Relaxed structures: LiAlH4

Biaxial strain was applied to LiAlH4 in the (110) plane. Positive strain is tensile. The atoms and the rest of the lattice relaxed, so that the only stress is the imposed one.

LiAlH4 (P-43m), -0.75% biaxial strain in the (110) plane, relaxed in PBEsol (VASP):
{"group": "Cmm2", "cell": {"a": 5.623, "b": 5.718, "c": 3.976}, "sites": [["Al", "2a", 0, 0, 0.0006], ["H", "4d", 0.2383, 0, 0.2331], ["H", "4e", 0, 0.2314, 0.7615], ["Li", "2b", 0, 0.5, 0.5102]]}

LiAlH4 (P-43m), +0.75% biaxial strain in the (110) plane, relaxed in PBEsol (VASP):
{"group": "Cmm2", "cell": {"a": 5.619, "b": 5.708, "c": 4.036}, "sites": [["Al", "2a", 0, 0, 0.0004], ["H", "4d", 0.2378, 0, 0.2317], ["H", "4e", 0, 0.2319, 0.764], ["Li", "2b", 0, 0.5, 0.5082]]}

LiAlH4 (P-43m), +1.5% biaxial strain in the (110) plane, relaxed in PBEsol (VASP):
{"group": "Cmm2", "cell": {"a": 5.578, "b": 5.75, "c": 4.066}, "sites": [["Al", "2a", 0, 0, 0.0005], ["H", "4d", 0.2403, 0, 0.2289], ["H", "4e", 0, 0.2293, 0.7633], ["Li", "2b", 0, 0.5, 0.515]]}

LiAlH4 (P-43m), +1.5% biaxial strain in the (110) plane, other dimensions held, relaxed in PBEsol (VASP):
{"group": "Cmm2", "cell": {"a": 5.665, "b": 5.75, "c": 4.066}, "sites": [["Al", "2a", 0, 0, 0.0002], ["H", "4d", 0.2361, 0, 0.2308], ["H", "4e", 0, 0.231, 0.7655], ["Li", "2b", 0, 0.5, 0.5071]]}
